Relaxed structures from a DFT study of Sr in place of Al at the 180° domain wall on (11-20) in wurtzite AlN

They can include metastable forms and reference structures, such as a clean host or a free molecule. Learned potentials proposed many of the starting structures, and made any amorphous part.

The defect with the wall at one place (Al119N120Sr, charge -1), relaxed in r2SCAN+rVV10:
240
Lattice="9.9454 0 0 0 10.7515 0 -0.0003 2.6871 23.3518" pbc="T T T"
N 2.795 2.968 0.812
Al 4.709 2.979 0.819
N 7.766 2.969 0.811
Al 9.681 2.981 0.818
N 0.31 4.74 0.814
Al 2.223 4.729 0.82
N 5.28 4.741 0.814
Al 7.194 4.73 0.82
N 2.795 8.344 0.814
N 7.766 8.345 0.817
Al 4.709 8.354 0.822
Al 9.68 8.356 0.823
N 0.309 10.116 0.802
Al 2.223 10.105 0.815
N 5.28 10.116 0.811
Al 7.192 10.105 0.817
N 2.808 0.277 2.333
Al 4.696 0.273 2.336
N 7.778 0.277 2.334
Al 9.667 0.275 2.32
N 0.32 2.058 2.335
Al 2.21 2.059 2.336
N 5.292 2.058 2.34
Al 7.181 2.061 2.335
Al 4.696 5.649 2.34
Al 9.669 5.649 2.336
N 2.807 5.651 2.34
N 7.779 5.652 2.34
N 0.321 7.431 2.336
Al 2.21 7.434 2.338
N 5.293 7.432 2.342
Al 7.182 7.435 2.34
N 0.319 10.122 3.849
N 2.803 2.959 3.883
Al 4.698 2.959 3.892
N 7.776 2.961 3.879
Al 9.673 2.962 3.886
N 0.317 4.748 3.878
Al 2.214 4.748 3.892
N 5.289 4.75 3.887
Al 7.186 4.75 3.891
N 2.805 8.333 3.883
Al 4.701 8.334 3.894
N 7.777 8.334 3.885
Al 9.675 8.334 3.884
Al 2.216 10.124 3.883
N 5.29 10.123 3.881
Al 7.184 10.124 3.885
N 0.32 2.059 5.42
Al 2.218 2.057 5.438
N 5.29 2.062 5.433
Al 7.186 2.063 5.431
N 2.805 5.644 5.434
Al 4.702 5.645 5.443
N 7.777 5.646 5.433
Al 9.675 5.641 5.432
N 0.321 7.428 5.417
Al 2.217 7.436 5.437
N 5.294 7.436 5.437
Al 7.192 7.439 5.441
N 2.814 11.022 5.417
Al 4.707 11.02 5.438
N 7.774 11.027 5.42
Al 9.67 11.026 5.387
N 0.325 10.129 6.882
Al 9.679 2.942 6.984
N 2.798 2.953 6.985
Al 4.693 2.955 6.989
N 7.781 2.954 6.97
N 0.317 4.726 6.962
Al 2.214 4.741 6.987
N 5.29 4.746 6.987
Al 7.185 4.744 6.985
N 2.81 8.333 6.979
Al 4.707 8.337 6.992
N 7.79 8.337 6.98
Al 9.691 8.338 6.97
Al 2.217 10.127 6.973
N 5.309 10.123 6.978
Al 7.202 10.125 6.984
N 5.297 2.06 8.526
Al 7.18 2.055 8.522
N 2.815 5.638 8.525
Al 9.667 5.633 8.504
Al 4.697 5.656 8.542
N 7.776 5.654 8.521
N 0.329 7.371 8.47
Al 2.213 7.423 8.532
N 5.311 7.435 8.531
Al 7.197 7.443 8.538
N 2.853 11.036 8.49
Al 4.723 11.024 8.539
N 7.797 11.025 8.531
Al 9.7 10.995 8.458
N 0.315 2.061 8.555
Al 2.219 2.054 8.56
N 0.462 9.923 9.724
N 7.691 2.993 10.021
N 0.314 4.8 10.04
Al 9.714 8.289 10.001
Al 2.295 10.068 10.007
N 2.825 2.971 10.072
Al 4.745 2.994 10.065
Al 9.618 3.067 10.053
Al 2.224 4.731 10.067
N 5.272 4.774 10.078
Al 7.178 4.759 10.056
N 2.845 8.291 10.05
Al 4.738 8.34 10.077
N 7.787 8.337 10.071
N 5.323 10.111 10.067
Al 7.218 10.114 10.083
N 2.638 10.971 11.618
Al 2.957 2.027 11.701
N 4.885 2.097 11.711
Al 7.792 2.156 11.726
N 9.629 2.462 11.742
N 2.319 5.646 11.713
Al 0.402 5.67 11.722
Al 5.386 5.671 11.729
N 7.308 5.653 11.712
Al 2.892 7.415 11.71
N 4.812 7.43 11.725
Al 7.882 7.428 11.723
N 9.797 7.455 11.719
Sr 0.194 11.012 11.722
Al 5.333 11.035 11.716
N 7.35 11.043 11.746
N 2.317 2.947 13.238
Al 2.901 4.745 13.242
Al 2.95 10.108 13.225
Al 0.412 3.041 13.271
Al 5.38 2.981 13.272
N 7.245 3.001 13.309
N 4.788 4.764 13.259
Al 7.892 4.765 13.262
N 9.78 4.826 13.308
Al 0.401 8.277 13.336
N 2.308 8.325 13.256
Al 5.385 8.313 13.262
N 7.251 8.287 13.264
N 4.847 10.108 13.291
Al 7.803 10.083 13.356
N 9.605 9.903 13.651
Al 2.88 2.052 14.799
N 4.773 2.069 14.817
Al 7.87 2.068 14.815
N 9.775 2.055 14.813
N 2.326 5.632 14.818
Al 5.385 5.647 14.814
N 7.276 5.647 14.825
Al 2.896 7.432 14.812
N 4.788 7.434 14.826
Al 7.885 7.431 14.822
N 2.307 11.006 14.795
Al 5.369 11.033 14.837
Al 0.432 5.634 14.861
N 9.775 7.374 14.889
Al 0.395 10.984 14.901
N 7.24 11.05 14.873
Al 0.41 2.941 16.371
N 2.307 2.95 16.364
Al 5.387 2.955 16.36
N 7.284 2.959 16.378
Al 2.906 4.74 16.362
N 4.8 4.745 16.37
Al 7.873 4.748 16.364
N 9.771 4.725 16.393
Al 0.405 8.336 16.386
N 2.306 8.331 16.369
Al 5.386 8.337 16.361
N 7.285 8.34 16.371
Al 2.89 10.122 16.359
N 4.783 10.123 16.382
Al 7.881 10.132 16.383
N 9.773 10.127 16.478
Al 2.904 2.061 17.911
N 4.799 2.062 17.918
Al 0.415 5.64 17.923
N 2.314 5.643 17.916
Al 5.39 5.646 17.911
N 7.286 5.648 17.92
Al 2.901 7.436 17.91
N 4.799 7.436 17.918
Al 7.876 7.439 17.915
N 9.771 7.428 17.94
N 2.318 11.024 17.927
Al 5.384 11.02 17.92
N 7.278 11.024 17.939
Al 7.872 12.811 17.919
N 9.77 12.811 17.935
Al 0.423 11.027 17.97
Al 0.418 2.962 19.467
N 2.316 2.959 19.466
Al 5.391 2.959 19.459
N 7.287 2.961 19.471
Al 2.905 4.749 19.459
N 4.802 4.75 19.466
N 9.774 4.749 19.477
Al 7.877 4.75 19.461
Al 0.417 8.333 19.472
N 2.315 8.333 19.468
Al 5.391 8.334 19.46
N 7.287 8.334 19.471
Al 2.907 10.123 19.465
N 4.801 10.123 19.474
Al 7.877 10.125 19.472
N 9.773 10.122 19.506
Al 0.423 5.649 21.018
Al 5.395 5.649 21.013
N 2.313 5.651 21.011
N 7.284 5.652 21.013
Al 2.909 7.435 21.014
N 4.798 7.432 21.013
Al 7.882 7.435 21.016
N 9.771 7.431 21.021
Al 0.424 11.025 21.035
N 2.314 11.027 21.017
Al 5.395 11.024 21.018
N 7.283 11.028 21.022
Al 2.91 12.811 21.012
N 4.798 12.809 21.011
Al 7.881 12.811 21.016
N 9.771 12.809 21.016
Al 0.412 2.981 22.53
N 2.326 2.969 22.536
Al 5.382 2.979 22.531
N 7.295 2.969 22.539
Al 2.897 4.73 22.532
N 4.811 4.741 22.538
Al 7.868 4.73 22.532
N 9.783 4.74 22.541
N 2.325 8.343 22.54
N 7.296 8.343 22.541
Al 0.41 8.354 22.537
Al 5.382 8.354 22.533
Al 2.898 10.104 22.535
N 4.811 10.115 22.542
Al 7.868 10.104 22.538
N 9.782 10.114 22.551

The defect with the wall at one place (Al119N120Sr, charge -1), relaxed in r2SCAN+rVV10:
240
Lattice="9.9454 0 0 0 10.7515 0 -0.0003 2.6871 23.3518" pbc="T T T"
N 2.804 2.969 0.813
Al 4.718 2.979 0.822
N 7.775 2.969 0.815
Al 9.689 2.981 0.819
N 0.318 4.74 0.815
Al 2.232 4.73 0.822
N 5.289 4.741 0.816
Al 7.203 4.73 0.823
N 2.804 8.344 0.817
N 7.774 8.344 0.819
Al 4.718 8.355 0.824
Al 9.688 8.356 0.824
N 0.317 10.116 0.803
Al 2.231 10.105 0.817
N 5.289 10.117 0.812
Al 7.201 10.105 0.82
N 2.817 0.278 2.334
Al 4.705 0.274 2.337
N 7.786 0.277 2.338
Al 9.675 0.275 2.32
N 0.329 2.058 2.336
Al 2.219 2.06 2.337
N 5.301 2.058 2.342
Al 7.19 2.06 2.34
Al 4.705 5.649 2.342
Al 9.677 5.65 2.337
N 2.816 5.652 2.342
N 7.787 5.651 2.344
N 0.33 7.431 2.337
Al 2.218 7.435 2.34
N 5.301 7.432 2.344
Al 7.19 7.435 2.343
N 0.327 10.122 3.849
N 2.813 2.961 3.882
Al 4.709 2.96 3.895
N 7.784 2.959 3.888
Al 9.682 2.962 3.886
N 0.326 4.749 3.878
Al 7.194 4.75 3.896
Al 2.223 4.75 3.893
N 5.298 4.75 3.889
N 2.813 8.335 3.886
Al 4.709 8.334 3.896
N 7.784 8.334 3.889
Al 9.682 8.334 3.885
Al 2.223 10.126 3.883
N 5.299 10.124 3.88
Al 7.192 10.124 3.89
N 0.33 2.06 5.419
Al 2.228 2.06 5.435
N 5.301 2.062 5.436
Al 7.196 2.062 5.443
N 2.814 5.649 5.435
Al 4.71 5.646 5.444
N 7.785 5.643 5.439
Al 9.685 5.641 5.432
N 0.329 7.428 5.416
Al 2.224 7.439 5.44
N 5.301 7.436 5.438
Al 7.199 7.437 5.446
N 2.822 11.025 5.417
Al 4.715 11.021 5.435
N 7.782 11.025 5.428
Al 9.677 11.027 5.385
N 0.327 10.127 6.877
N 7.793 2.95 6.99
Al 9.69 2.942 6.983
N 2.816 2.96 6.976
Al 4.713 2.955 6.995
N 0.329 4.725 6.961
Al 2.227 4.748 6.991
N 5.3 4.745 6.985
Al 7.194 4.74 6.993
N 2.815 8.341 6.985
Al 4.714 8.337 6.994
N 7.794 8.332 6.987
Al 9.695 8.337 6.97
Al 2.219 10.133 6.972
N 5.317 10.123 6.973
Al 7.209 10.123 6.996
N 0.324 2.056 8.542
Al 2.23 2.068 8.54
N 5.327 2.069 8.538
N 2.824 5.647 8.53
Al 4.715 5.647 8.541
N 7.774 5.632 8.537
Al 9.668 5.634 8.495
N 0.325 7.374 8.467
Al 2.215 7.431 8.533
N 5.311 7.434 8.529
Al 7.203 7.432 8.543
Al 4.731 11.033 8.518
Al 9.705 10.984 8.454
N 2.859 11.05 8.482
Al 7.22 2.053 8.556
N 7.793 11.006 8.56
N 0.495 9.904 9.704
N 2.854 3.001 10.046
N 0.319 4.826 10.047
Al 9.699 8.278 10.02
Al 2.297 10.084 9.999
N 7.783 2.947 10.117
Al 4.72 2.981 10.082
Al 9.688 3.042 10.083
Al 7.199 4.746 10.113
Al 2.208 4.766 10.092
N 5.312 4.764 10.096
N 2.849 8.287 10.092
Al 4.715 8.312 10.093
N 7.791 8.325 10.1
N 5.253 10.108 10.063
Al 7.15 10.108 10.13
N 5.215 2.097 11.643
Al 2.308 2.156 11.629
N 0.471 2.463 11.612
N 7.781 5.646 11.642
N 2.792 5.653 11.643
Al 4.714 5.671 11.626
Al 9.698 5.67 11.633
Al 2.218 7.428 11.633
N 5.288 7.43 11.63
Al 7.208 7.415 11.646
N 0.303 7.455 11.636
N 2.75 11.044 11.609
Al 4.768 11.035 11.639
Sr 9.904 11.013 11.633
Al 7.143 2.027 11.653
N 7.461 10.971 11.737
N 2.408 2.993 13.333
Al 5.355 2.994 13.29
N 7.275 2.971 13.282
Al 0.482 3.066 13.301
Al 7.876 4.731 13.288
Al 2.922 4.759 13.298
N 4.828 4.774 13.277
N 9.785 4.8 13.315
N 2.313 8.337 13.284
Al 5.362 8.34 13.279
N 7.255 8.291 13.305
Al 2.882 10.114 13.272
N 4.777 10.111 13.288
Al 7.805 10.068 13.348
Al 0.386 8.288 13.354
N 9.638 9.923 13.631
Al 2.919 2.055 14.832
N 4.803 2.06 14.828
Al 7.881 2.054 14.794
N 9.785 2.061 14.799
N 7.285 5.638 14.83
N 2.324 5.654 14.834
Al 5.403 5.655 14.813
Al 2.902 7.443 14.818
N 4.788 7.435 14.824
Al 7.887 7.422 14.823
N 2.303 11.024 14.824
Al 5.377 11.024 14.816
Al 0.433 5.633 14.851
N 9.771 7.371 14.886
Al 0.399 10.995 14.896
N 7.247 11.036 14.865
Al 0.421 2.941 16.37
N 2.319 2.954 16.384
Al 5.406 2.955 16.365
N 7.301 2.952 16.369
Al 2.915 4.744 16.37
N 4.81 4.746 16.369
Al 7.886 4.741 16.368
N 9.783 4.726 16.393
Al 0.408 8.338 16.385
N 2.309 8.337 16.376
Al 5.393 8.337 16.364
N 7.29 8.333 16.377
Al 2.898 10.124 16.372
N 4.791 10.123 16.377
Al 7.883 10.127 16.381
N 9.774 10.128 16.472
Al 2.914 2.063 17.923
N 4.81 2.062 17.921
Al 0.425 5.64 17.923
N 2.323 5.646 17.922
Al 5.398 5.644 17.912
N 7.295 5.644 17.921
Al 2.907 7.439 17.915
N 4.806 7.435 17.919
Al 7.883 7.436 17.919
N 9.779 7.428 17.94
N 2.326 11.026 17.935
Al 5.393 11.02 17.917
N 7.285 11.022 17.938
Al 7.882 12.808 17.916
N 9.78 12.81 17.933
Al 0.429 11.025 17.968
Al 0.427 2.961 19.467
N 2.324 2.96 19.474
Al 5.402 2.958 19.462
N 7.297 2.958 19.47
Al 2.914 4.75 19.464
N 4.811 4.749 19.468
Al 7.886 4.748 19.463
N 9.783 4.748 19.477
Al 0.425 8.333 19.473
N 2.323 8.334 19.472
Al 5.399 8.333 19.462
N 7.295 8.332 19.473
Al 2.916 10.123 19.47
N 4.809 10.123 19.474
Al 7.884 10.123 19.472
N 9.781 10.121 19.505
Al 0.431 5.649 21.02
Al 5.404 5.648 21.015
N 2.321 5.652 21.015
N 7.293 5.65 21.015
Al 2.918 7.435 21.017
N 4.807 7.432 21.015
Al 7.89 7.434 21.019
N 9.779 7.43 21.023
Al 0.432 11.025 21.035
N 2.322 11.027 21.021
Al 5.404 11.024 21.019
N 7.292 11.027 21.023
Al 2.919 12.811 21.018
N 4.808 12.808 21.014
Al 7.89 12.81 21.017
N 9.78 12.808 21.017
Al 0.42 2.981 22.531
N 2.334 2.97 22.54
Al 5.391 2.979 22.533
N 7.305 2.968 22.541
Al 2.907 4.73 22.534
N 4.82 4.741 22.541
Al 7.877 4.729 22.535
N 9.791 4.74 22.542
N 2.333 8.343 22.542
N 7.305 8.342 22.544
Al 0.419 8.354 22.538
Al 5.391 8.353 22.535
Al 2.907 10.104 22.538
N 4.82 10.115 22.544
Al 7.877 10.104 22.54
N 9.79 10.114 22.552

The defect with the wall at one place (Al119N120Sr, charge -1), relaxed in r2SCAN+rVV10:
240
Lattice="9.9454 0 0 0 10.7515 0 -0.0003 2.6871 23.3518" pbc="T T T"
N 2.804 2.969 0.815
Al 4.718 2.98 0.823
N 7.775 2.968 0.815
Al 9.689 2.981 0.82
N 0.317 4.741 0.814
Al 2.231 4.73 0.823
N 5.29 4.742 0.817
Al 7.203 4.73 0.823
N 2.804 8.344 0.819
N 7.774 8.344 0.817
Al 4.718 8.356 0.826
Al 9.689 8.356 0.823
N 0.316 10.117 0.805
Al 2.231 10.106 0.819
N 5.289 10.118 0.813
Al 7.202 10.105 0.819
N 2.814 0.277 2.337
Al 4.702 0.274 2.338
N 7.784 0.276 2.338
Al 9.674 0.275 2.324
N 0.326 2.058 2.338
Al 2.216 2.06 2.339
N 5.299 2.058 2.344
Al 7.189 2.06 2.341
Al 4.703 5.649 2.343
Al 9.675 5.649 2.338
N 2.814 5.651 2.344
N 7.785 5.651 2.344
N 0.327 7.432 2.338
Al 2.216 7.435 2.342
N 5.3 7.433 2.345
Al 7.188 7.435 2.342
N 2.808 2.959 3.886
Al 4.704 2.959 3.897
N 7.78 2.959 3.888
Al 9.678 2.961 3.89
N 0.322 4.749 3.881
Al 2.219 4.749 3.895
N 5.294 4.75 3.89
Al 7.191 4.749 3.896
N 2.808 8.334 3.888
Al 4.704 8.334 3.897
N 7.78 8.334 3.888
Al 9.678 8.334 3.887
N 0.322 10.123 3.857
Al 2.219 10.125 3.888
N 5.294 10.124 3.882
Al 7.188 10.124 3.889
N 0.322 2.06 5.425
Al 2.22 2.059 5.44
N 5.294 2.061 5.438
Al 7.19 2.062 5.444
N 2.808 5.647 5.437
Al 4.704 5.645 5.445
N 7.78 5.644 5.439
Al 9.679 5.641 5.435
N 0.322 7.429 5.42
Al 2.218 7.438 5.443
N 5.294 7.435 5.439
Al 7.192 7.436 5.444
N 2.813 11.022 5.424
Al 4.706 11.02 5.437
N 7.776 11.025 5.426
Al 9.672 11.026 5.397
N 0.317 10.126 6.898
Al 9.679 2.944 6.989
N 2.807 2.956 6.982
Al 4.705 2.953 6.997
N 7.782 2.951 6.99
N 0.322 4.729 6.967
Al 2.22 4.745 6.992
N 5.294 4.743 6.986
Al 7.188 4.741 6.992
N 2.807 8.337 6.988
Al 4.705 8.336 6.996
N 7.784 8.333 6.984
Al 9.684 8.336 6.973
Al 2.208 10.13 6.982
N 5.303 10.124 6.974
Al 7.197 10.125 6.988
N 0.311 2.059 8.547
Al 2.215 2.063 8.546
N 5.311 2.064 8.542
N 2.816 5.643 8.531
Al 4.708 5.645 8.542
N 7.772 5.637 8.534
Al 9.667 5.636 8.505
N 0.317 7.385 8.477
Al 2.208 7.429 8.539
N 5.303 7.43 8.531
Al 7.196 7.434 8.541
N 2.829 11.043 8.5
Al 4.698 11.029 8.52
N 7.779 11.009 8.546
Al 9.695 10.987 8.477
Al 7.208 2.055 8.558
N 0.461 9.943 9.775
Al 9.696 8.291 10.029
Al 2.27 10.092 10.046
N 2.829 2.979 10.06
Al 4.698 2.979 10.079
N 7.778 2.953 10.114
Al 9.695 3.03 10.098
N 0.316 4.82 10.058
Al 2.209 4.756 10.09
N 5.301 4.766 10.095
Al 7.196 4.751 10.101
N 2.826 8.28 10.096
Al 4.696 8.302 10.092
N 7.78 8.334 10.092
N 5.204 10.099 10.056
Al 7.094 10.108 10.079
Al 2.271 2.128 11.666
N 5.208 2.115 11.657
Al 7.09 2.076 11.665
N 0.467 2.437 11.658
N 2.803 5.638 11.655
Al 4.7 5.649 11.657
N 7.791 5.646 11.654
Al 9.682 5.659 11.654
Al 2.208 7.431 11.658
N 5.317 7.43 11.652
Al 7.207 7.437 11.658
N 0.313 7.452 11.651
N 2.764 11.022 11.663
Al 4.733 11.023 11.663
N 7.344 11.01 11.66
Sr 9.688 11.01 11.693
N 2.823 3.004 13.239
Al 4.708 3.013 13.205
N 7.772 2.958 13.19
Al 9.705 3.056 13.202
Al 2.208 4.746 13.197
Al 7.211 4.733 13.188
N 0.293 4.825 13.239
N 5.298 4.765 13.192
N 2.834 8.28 13.19
Al 4.712 8.313 13.192
N 7.762 8.337 13.208
Al 7.075 10.074 13.207
Al 9.704 8.284 13.259
Al 2.301 10.066 13.266
N 5.167 10.098 13.259
N 0.477 9.89 13.536
Al 7.88 2.017 14.817
N 9.803 2.037 14.821
N 4.845 2.079 14.839
N 7.298 5.636 14.841
Al 5.392 5.658 14.839
Al 2.912 7.411 14.842
N 7.269 11.014 14.835
Al 2.932 2.074 14.853
Al 0.42 5.667 14.879
N 2.336 5.654 14.854
N 4.831 7.421 14.852
Al 7.852 7.405 14.85
N 9.743 7.38 14.899
Al 0.495 11.019 14.928
Al 5.343 11.047 14.863
N 2.419 11.068 14.89
Al 0.434 2.947 16.358
N 7.312 2.95 16.364
N 2.325 2.97 16.385
Al 5.424 2.962 16.363
Al 2.924 4.748 16.368
N 4.814 4.742 16.375
Al 7.897 4.737 16.358
N 9.784 4.726 16.389
Al 0.426 8.35 16.354
N 2.323 8.344 16.368
Al 5.408 8.336 16.369
N 7.292 8.339 16.379
Al 2.937 10.127 16.393
N 4.818 10.117 16.405
Al 7.89 10.127 16.359
N 9.776 10.132 16.44
Al 2.921 2.063 17.921
N 4.819 2.063 17.92
Al 0.432 5.646 17.92
N 2.329 5.649 17.923
Al 5.407 5.648 17.916
N 7.304 5.644 17.916
Al 2.913 7.441 17.915
N 4.812 7.436 17.924
Al 7.897 7.437 17.915
N 9.793 7.438 17.925
N 2.331 11.026 17.944
Al 5.412 11.024 17.932
N 7.303 11.024 17.927
Al 7.897 12.81 17.915
N 9.793 12.813 17.927
Al 0.433 11.024 17.955
Al 0.435 2.962 19.463
N 2.332 2.962 19.473
Al 5.407 2.96 19.462
N 7.304 2.959 19.467
Al 7.893 4.75 19.46
Al 2.92 4.752 19.463
N 4.818 4.75 19.469
N 9.789 4.751 19.474
Al 0.432 8.334 19.466
N 2.33 8.336 19.472
Al 5.406 8.334 19.464
N 7.303 8.333 19.469
Al 2.922 10.126 19.477
N 4.818 10.124 19.481
Al 7.892 10.124 19.466
N 9.787 10.123 19.495
Al 5.409 5.649 21.017
Al 0.436 5.65 21.018
N 2.326 5.652 21.015
N 7.298 5.651 21.013
Al 2.922 7.436 21.018
N 4.811 7.433 21.016
Al 7.895 7.435 21.017
N 9.784 7.432 21.018
Al 0.436 11.026 21.03
N 2.326 11.029 21.025
Al 5.41 11.025 21.024
N 7.298 11.027 21.018
Al 2.923 12.813 21.018
N 4.813 12.81 21.014
Al 7.895 12.811 21.015
N 9.785 12.81 21.014
Al 0.422 2.981 22.531
N 2.337 2.97 22.541
Al 5.393 2.98 22.534
N 7.307 2.967 22.54
Al 2.908 4.731 22.535
N 4.822 4.742 22.542
Al 7.879 4.729 22.534
N 9.793 4.742 22.541
N 2.336 8.343 22.543
N 7.307 8.342 22.542
Al 0.421 8.355 22.536
Al 5.393 8.355 22.537
Al 2.909 10.105 22.541
N 4.822 10.117 22.547
Al 7.88 10.104 22.537
N 9.793 10.115 22.548

The defect with the wall at one place (Al119N120Sr, charge -1), relaxed in r2SCAN+rVV10:
240
Lattice="9.9454 0 0 0 10.7515 0 -0.0003 2.6871 23.3518" pbc="T T T"
N 2.802 2.969 0.813
Al 4.715 2.98 0.822
N 7.773 2.969 0.815
Al 9.688 2.981 0.82
N 0.316 4.741 0.815
Al 2.23 4.73 0.822
N 5.287 4.742 0.816
Al 7.201 4.73 0.823
N 2.802 8.344 0.818
N 7.772 8.345 0.818
Al 4.716 8.355 0.825
Al 9.687 8.356 0.824
N 0.315 10.117 0.805
Al 2.229 10.106 0.818
N 5.286 10.117 0.812
Al 7.199 10.106 0.819
N 2.813 0.277 2.336
Al 4.701 0.274 2.337
N 7.784 0.277 2.338
Al 9.673 0.275 2.324
N 0.326 2.059 2.338
Al 2.216 2.061 2.338
N 5.298 2.058 2.343
Al 7.188 2.061 2.341
Al 4.702 5.649 2.342
Al 9.675 5.65 2.338
N 2.813 5.652 2.343
N 7.785 5.652 2.344
N 0.327 7.432 2.339
Al 2.216 7.436 2.342
N 5.299 7.433 2.345
Al 7.188 7.436 2.343
N 2.809 2.96 3.885
Al 4.705 2.96 3.896
N 7.781 2.96 3.889
Al 9.678 2.962 3.89
N 0.323 4.75 3.881
Al 2.22 4.75 3.895
N 5.295 4.75 3.89
Al 7.192 4.75 3.897
N 2.809 8.334 3.888
Al 4.705 8.334 3.897
N 7.781 8.334 3.889
Al 9.679 8.334 3.888
N 0.323 10.123 3.856
Al 2.219 10.126 3.887
N 5.295 10.124 3.881
Al 7.189 10.125 3.889
N 0.324 2.061 5.425
Al 2.223 2.06 5.439
N 5.296 2.062 5.438
Al 7.192 2.063 5.444
N 2.81 5.648 5.438
Al 4.707 5.646 5.446
N 7.782 5.645 5.44
Al 9.681 5.642 5.437
N 0.325 7.43 5.421
Al 2.221 7.439 5.444
N 5.296 7.436 5.44
Al 7.194 7.438 5.446
N 2.815 11.023 5.424
Al 4.709 11.021 5.436
N 7.778 11.026 5.427
Al 9.674 11.027 5.396
N 0.321 10.127 6.895
Al 9.683 2.945 6.989
N 2.811 2.957 6.981
Al 4.709 2.954 6.998
N 7.786 2.953 6.99
N 0.326 4.73 6.969
Al 2.224 4.746 6.994
N 5.297 4.745 6.987
Al 7.192 4.743 6.995
N 2.811 8.338 6.989
Al 4.709 8.337 6.998
N 7.788 8.335 6.986
Al 9.689 8.337 6.975
Al 2.212 10.13 6.982
N 5.308 10.125 6.974
Al 7.202 10.126 6.99
N 0.316 2.06 8.547
Al 2.219 2.064 8.545
N 5.317 2.066 8.543
N 2.821 5.643 8.532
Al 4.713 5.646 8.544
N 7.777 5.64 8.536
Al 9.672 5.637 8.507
N 0.323 7.384 8.479
Al 2.214 7.43 8.541
N 5.309 7.431 8.533
Al 7.202 7.437 8.544
N 2.836 11.045 8.498
Al 4.705 11.031 8.518
N 7.785 11.012 8.548
Al 9.701 10.988 8.473
Al 7.213 2.058 8.559
N 0.474 9.939 9.764
Al 9.706 8.289 10.032
Al 2.282 10.091 10.043
N 2.834 2.982 10.058
Al 4.703 2.98 10.082
N 7.785 2.959 10.113
Al 9.702 3.032 10.101
N 0.322 4.824 10.063
Al 2.216 4.759 10.095
N 5.308 4.766 10.098
Al 7.204 4.757 10.107
N 2.835 8.28 10.1
Al 4.705 8.3 10.098
N 7.788 8.339 10.095
N 5.21 10.097 10.053
Al 7.099 10.113 10.083
Al 2.279 2.128 11.658
N 5.21 2.12 11.659
Al 7.099 2.085 11.658
N 0.468 2.43 11.659
N 2.808 5.635 11.66
Al 4.711 5.646 11.658
N 7.794 5.648 11.662
Al 9.695 5.662 11.659
Al 2.22 7.436 11.661
N 5.318 7.436 11.661
Al 7.217 7.446 11.66
N 0.318 7.467 11.665
N 2.769 11.015 11.664
Al 4.755 11.019 11.66
N 7.347 11.017 11.663
Sr 9.7 10.993 11.678
Al 4.7 2.981 13.24
N 7.791 2.96 13.204
Al 9.698 3.033 13.22
Al 2.212 4.758 13.228
N 5.311 4.76 13.217
Al 7.199 4.751 13.217
N 2.838 8.282 13.223
Al 4.7 8.301 13.228
N 7.792 8.341 13.227
Al 7.096 10.108 13.246
N 2.836 2.988 13.259
N 0.325 4.817 13.255
Al 9.701 8.289 13.302
Al 2.284 10.088 13.291
N 5.215 10.092 13.267
N 0.489 9.925 13.588
Al 2.224 2.05 14.745
Al 7.231 2.035 14.736
N 5.319 2.056 14.747
Al 4.724 5.662 14.748
N 0.302 2.052 14.751
N 7.762 5.64 14.767
Al 9.674 5.648 14.786
N 2.815 5.654 14.763
N 0.307 7.368 14.825
Al 2.216 7.409 14.757
N 5.301 7.419 14.764
Al 7.209 7.412 14.751
N 7.78 11.012 14.756
Al 9.718 11.007 14.836
N 2.84 11.067 14.796
Al 4.719 11.055 14.774
Al 0.409 2.966 16.394
N 2.321 2.969 16.394
Al 5.402 2.968 16.381
N 7.313 2.953 16.39
Al 2.906 4.725 16.385
N 4.825 4.731 16.388
Al 7.863 4.719 16.398
N 9.773 4.72 16.413
Al 5.39 8.349 16.389
N 7.303 8.335 16.394
Al 0.414 8.367 16.398
N 2.331 8.356 16.39
Al 2.91 10.115 16.4
N 4.829 10.113 16.407
Al 7.857 10.103 16.407
N 9.753 10.115 16.482
Al 2.914 2.062 17.909
Al 0.429 5.646 17.912
Al 5.4 5.646 17.908
N 7.289 5.649 17.924
N 2.321 5.651 17.915
Al 2.912 7.439 17.906
N 4.803 7.43 17.919
Al 7.893 7.433 17.912
N 9.781 7.429 17.931
N 2.321 11.029 17.935
Al 5.399 11.024 17.923
N 7.282 11.029 17.937
N 4.805 12.81 17.915
Al 7.89 12.806 17.916
N 9.779 12.806 17.933
Al 0.429 11.024 17.953
Al 0.428 2.962 19.466
N 2.325 2.96 19.468
Al 5.399 2.959 19.459
N 7.296 2.958 19.468
N 4.809 4.75 19.466
Al 7.887 4.748 19.464
Al 2.913 4.751 19.46
N 9.784 4.751 19.472
Al 0.426 8.333 19.469
N 2.324 8.333 19.468
Al 5.399 8.333 19.461
N 7.296 8.332 19.468
Al 2.914 10.123 19.471
N 4.809 10.123 19.477
Al 7.886 10.123 19.471
N 9.782 10.123 19.498
Al 0.43 5.649 21.017
Al 5.403 5.648 21.014
N 2.32 5.652 21.012
N 7.292 5.651 21.014
Al 2.917 7.436 21.015
N 4.806 7.432 21.014
Al 7.889 7.435 21.017
N 9.778 7.431 21.019
Al 0.431 11.025 21.031
N 2.321 11.028 21.021
Al 5.403 11.023 21.02
N 7.291 11.027 21.02
Al 2.917 12.812 21.014
N 4.807 12.809 21.011
Al 7.889 12.811 21.016
N 9.779 12.809 21.015
Al 0.418 2.981 22.531
N 2.333 2.969 22.538
Al 5.389 2.979 22.532
N 7.303 2.968 22.54
Al 2.905 4.731 22.533
N 4.818 4.741 22.54
Al 7.875 4.73 22.535
N 9.79 4.742 22.541
N 2.332 8.343 22.541
N 7.303 8.342 22.542
Al 0.417 8.354 22.537
Al 5.389 8.354 22.535
Al 2.905 10.105 22.539
N 4.818 10.116 22.545
Al 7.875 10.104 22.539
N 9.789 10.115 22.55
